Relaxed structures: P63/mmc Mg(0001) on Fm-3m Ca(111)

19 cells of Mg(0001) on 12 of Ca(111), with [8-1-70] along [1-21]; the film is strained by −0.6% and −0.6% in the plane and +0.4% along its normal. The learned potential PET-MAD placed the film on the substrate, for up to three pairs of terminations. DFT then relaxed up to 6 Å on each side of the interface, with the rest of the substrate held and the rest of the film rigid, and the same atoms of each slab alone.

The interface (Ca48Mg95), relaxed in r2SCAN+rVV10:
143
Lattice="0 13.6069 0 -11.7839 -6.8034 0 0 0 36" pbc="T T F"
Ca -9.821 -3.39 6.552
Ca -5.893 -3.39 6.552
Ca -7.857 0.012 6.552
Ca -3.929 0.012 6.552
Ca -0.001 0.012 6.552
Ca -9.821 3.413 6.552
Ca -5.893 3.413 6.552
Ca -1.965 3.413 6.552
Ca -7.857 6.815 6.552
Ca -3.929 6.815 6.552
Ca -0.001 6.815 6.552
Ca -1.965 10.217 6.552
Ca -9.818 -5.667 9.694
Ca -11.782 -2.265 9.694
Ca -7.854 -2.265 9.694
Ca -3.926 -2.265 9.694
Ca -9.818 1.136 9.694
Ca -5.89 1.136 9.694
Ca -1.962 1.136 9.694
Ca -11.782 4.538 9.694
Ca -7.854 4.538 9.694
Ca -3.926 4.538 9.694
Ca -5.89 7.94 9.694
Ca -1.962 7.94 9.694
Ca -11.773 -4.54 12.87
Ca -5.893 -1.152 12.922
Ca -9.82 -1.139 12.884
Ca -7.855 2.253 12.875
Ca -3.928 2.256 12.863
Ca -9.809 5.664 12.884
Ca -5.893 5.662 12.887
Ca -1.968 5.67 12.865
Ca -7.845 9.066 12.936
Ca -3.935 9.072 12.923
Ca -0.004 9.07 12.872
Ca -1.958 12.467 12.876
Ca -9.817 3.373 16.041
Ca -5.885 3.371 16.032
Ca -1.97 3.386 16.002
Ca -0.014 6.792 16.034
Ca -0.001 13.589 16.04
Ca -9.872 -3.393 16.081
Ca -7.862 0.026 16.083
Ca -3.885 0.008 16.059
Ca -3.927 6.743 16.074
Ca -7.891 6.753 16.104
Ca -1.922 10.175 16.076
Ca -5.884 10.195 16.217
Mg -1.73 -0.225 18.938
Mg -9.763 1.479 18.918
Mg -6.681 1.838 18.944
Mg -3.578 2.268 18.861
Mg -0.354 2.549 18.874
Mg -11.601 4.125 18.915
Mg -8.377 4.428 18.936
Mg -2.248 5.205 18.885
Mg -10.946 -1.414 18.955
Mg -5.304 4.864 18.956
Mg -10.208 6.903 18.982
Mg -1.088 8.1 18.954
Mg -9.004 -3.926 19.149
Mg -7.921 -1.102 19.127
Mg -4.907 -0.636 19.083
Mg -4.118 7.789 19.135
Mg -3.012 10.615 19.11
Mg -7.094 7.318 19.181
Mg -6.019 -3.461 19.384
Mg -2.067 3.344 21.517
Mg -10.77 -3.112 21.606
Mg -9.548 -0.232 21.625
Mg -6.444 0.123 21.646
Mg -3.315 0.493 21.582
Mg -0.194 0.832 21.565
Mg -11.371 2.288 21.587
Mg -8.284 2.614 21.585
Mg -5.176 2.974 21.553
Mg -10.112 5.122 21.595
Mg -7.013 5.458 21.636
Mg -3.91 5.849 21.604
Mg -0.834 6.229 21.568
Mg -1.427 11.605 21.613
Mg -7.686 -2.745 21.744
Mg -4.538 -2.351 21.729
Mg -8.876 7.969 21.679
Mg -2.671 8.75 21.663
Mg -5.767 8.339 21.752
Mg -9.099 -3.819 24.218
Mg -5.998 -3.461 24.218
Mg -10.959 -1.312 24.218
Mg -7.858 -0.954 24.218
Mg -4.757 -0.596 24.218
Mg -1.656 -0.238 24.218
Mg -9.719 1.553 24.218
Mg -6.618 1.911 24.218
Mg -3.517 2.269 24.218
Mg -0.416 2.627 24.218
Mg -11.58 4.059 24.218
Mg -8.479 4.417 24.218
Mg -5.378 4.775 24.218
Mg -2.276 5.133 24.218
Mg -10.339 6.924 24.218
Mg -7.238 7.282 24.218
Mg -4.137 7.64 24.218
Mg -1.036 7.998 24.218
Mg -2.897 10.504 24.218
Mg -10.752 -3.104 26.823
Mg -7.651 -2.746 26.823
Mg -4.55 -2.388 26.823
Mg -9.511 -0.239 26.823
Mg -6.41 0.119 26.823
Mg -3.309 0.477 26.823
Mg -0.208 0.835 26.823
Mg -11.372 2.267 26.823
Mg -8.271 2.625 26.823
Mg -5.17 2.983 26.823
Mg -2.069 3.341 26.823
Mg -10.132 5.132 26.823
Mg -7.031 5.49 26.823
Mg -3.93 5.848 26.823
Mg -0.828 6.206 26.823
Mg -8.891 7.996 26.823
Mg -5.79 8.355 26.823
Mg -2.689 8.713 26.823
Mg -1.449 11.577 26.823
Mg -9.099 -3.819 29.448
Mg -5.998 -3.461 29.448
Mg -10.96 -1.312 29.448
Mg -7.859 -0.954 29.448
Mg -4.758 -0.596 29.448
Mg -1.657 -0.238 29.448
Mg -9.719 1.552 29.448
Mg -6.618 1.91 29.448
Mg -3.517 2.268 29.448
Mg -0.416 2.627 29.448
Mg -11.58 4.059 29.448
Mg -8.479 4.417 29.448
Mg -5.378 4.775 29.448
Mg -2.277 5.133 29.448
Mg -10.339 6.923 29.448
Mg -7.238 7.282 29.448
Mg -4.137 7.64 29.448
Mg -1.036 7.998 29.448
Mg -2.897 10.504 29.448

The strained slab of P63/mmc Mg(0001) alone (Mg95), relaxed in r2SCAN+rVV10:
95
Lattice="0 13.6069 0 -11.7839 -6.8034 0 0 0 24" pbc="T T F"
Mg -9.099 -3.817 6.773
Mg -5.999 -3.459 6.774
Mg -10.96 -1.311 6.773
Mg -7.859 -0.951 6.772
Mg -4.758 -0.594 6.774
Mg -1.657 -0.236 6.776
Mg -9.718 1.555 6.773
Mg -6.615 1.913 6.772
Mg -3.516 2.27 6.775
Mg -0.416 2.627 6.774
Mg -11.581 4.061 6.776
Mg -8.478 4.418 6.773
Mg -5.376 4.778 6.776
Mg -2.276 5.135 6.776
Mg -10.339 6.925 6.775
Mg -7.237 7.285 6.775
Mg -4.134 7.644 6.775
Mg -1.039 7.999 6.771
Mg -2.897 10.507 6.774
Mg -10.75 -3.1 9.399
Mg -7.65 -2.742 9.398
Mg -4.549 -2.384 9.398
Mg -9.51 -0.237 9.398
Mg -6.41 0.122 9.396
Mg -3.31 0.482 9.4
Mg -0.208 0.838 9.4
Mg -11.37 2.269 9.398
Mg -8.271 2.627 9.397
Mg -5.17 2.989 9.398
Mg -2.068 3.346 9.398
Mg -10.13 5.136 9.399
Mg -7.03 5.494 9.399
Mg -3.927 5.853 9.401
Mg -0.826 6.21 9.399
Mg -8.889 8.001 9.4
Mg -5.789 8.358 9.397
Mg -2.688 8.718 9.402
Mg -1.448 11.582 9.4
Mg -9.099 -3.819 11.999
Mg -5.998 -3.461 11.999
Mg -10.959 -1.312 11.999
Mg -7.858 -0.954 11.999
Mg -4.757 -0.596 11.999
Mg -1.656 -0.238 11.999
Mg -9.719 1.553 11.999
Mg -6.618 1.911 11.999
Mg -3.517 2.269 11.999
Mg -0.416 2.627 11.999
Mg -11.58 4.059 11.999
Mg -8.479 4.417 11.999
Mg -5.378 4.775 11.999
Mg -2.276 5.133 11.999
Mg -10.339 6.924 11.999
Mg -7.238 7.282 11.999
Mg -4.137 7.64 11.999
Mg -1.036 7.998 11.999
Mg -2.897 10.504 11.999
Mg -10.752 -3.104 14.604
Mg -7.651 -2.746 14.604
Mg -4.55 -2.388 14.604
Mg -9.511 -0.239 14.604
Mg -6.41 0.119 14.604
Mg -3.309 0.477 14.604
Mg -0.208 0.835 14.604
Mg -11.372 2.267 14.604
Mg -8.271 2.625 14.604
Mg -5.17 2.983 14.604
Mg -2.069 3.341 14.604
Mg -10.132 5.132 14.604
Mg -7.031 5.49 14.604
Mg -3.93 5.848 14.604
Mg -0.828 6.206 14.604
Mg -8.891 7.996 14.604
Mg -5.79 8.355 14.604
Mg -2.689 8.713 14.604
Mg -1.449 11.577 14.604
Mg -9.099 -3.819 17.229
Mg -5.998 -3.461 17.229
Mg -10.96 -1.312 17.229
Mg -7.859 -0.954 17.229
Mg -4.758 -0.596 17.229
Mg -1.657 -0.238 17.229
Mg -9.719 1.552 17.229
Mg -6.618 1.91 17.229
Mg -3.517 2.268 17.229
Mg -0.416 2.627 17.229
Mg -11.58 4.059 17.229
Mg -8.479 4.417 17.229
Mg -5.378 4.775 17.229
Mg -2.277 5.133 17.229
Mg -10.339 6.923 17.229
Mg -7.238 7.282 17.229
Mg -4.137 7.64 17.229
Mg -1.036 7.998 17.229
Mg -2.897 10.504 17.229
